Relaxed point defects in TiCr2 (Fd-3m)

Each is one defect in a periodic cell, named by the atoms that it adds and removes. Nearby atoms may have rearranged, and its site needn't be the most stable one. Unless it was free, the lattice is the bulk crystal's, which may come from another functional.

Sb in place of one Ti atom (Cr32SbTi15), relaxed in r2SCAN:
48
Lattice="-6.8229 6.8229 0 0 -6.8229 -6.8229 -6.8229 0 6.8229" pbc="T T T"
Cr -3.414 -5.112 -5.112
Cr -5.112 -3.414 -5.112
Ti -0.861 -4.256 -4.256
Ti -4.256 -0.861 -4.256
Cr -5.112 -5.112 -3.414
Cr -3.411 -3.411 -3.411
Cr -8.525 -1.702 -3.415
Cr -1.706 -1.706 -3.411
Cr -6.823 0 -3.391
Cr -5.117 1.706 -3.391
Ti -5.969 -2.559 -2.559
Ti -9.381 0.854 -2.559
Cr -8.525 -3.415 -1.702
Cr -1.706 -3.411 -1.706
Cr -10.238 -1.702 -1.702
Cr -3.411 -1.706 -1.706
Cr -5.112 -0.005 -1.703
Cr -6.828 1.711 -1.703
Ti -4.256 -4.256 -0.861
Ti -7.677 -0.854 -0.854
Ti -0.861 -0.861 -0.861
Ti -4.263 2.56 -0.854
Cr -6.823 -3.391 0
Cr -5.112 -1.703 -0.005
Cr -10.214 0 0
Cr -3.414 -0.005 -0.005
Cr -8.526 1.711 -0.005
Cr -1.726 1.706 0
Cr -6.828 3.408 -0.005
Cr -5.117 5.097 0
Ti -9.381 -2.559 0.854
Sb -12.793 0.853 0.853
Ti -5.97 0.853 0.853
Ti -9.381 4.264 0.852
Cr -5.117 -3.391 1.706
Cr -6.828 -1.703 1.711
Cr -8.526 -0.005 1.711
Cr -1.726 0 1.706
Cr -10.214 1.706 1.706
Cr -6.823 5.097 1.706
Ti -4.263 -0.854 2.56
Ti -7.677 2.56 2.56
Cr -6.828 -0.005 3.408
Cr -10.238 3.408 3.408
Ti -9.381 0.852 4.264
Ti -12.794 4.264 4.264
Cr -5.117 0 5.097
Cr -6.823 1.706 5.097
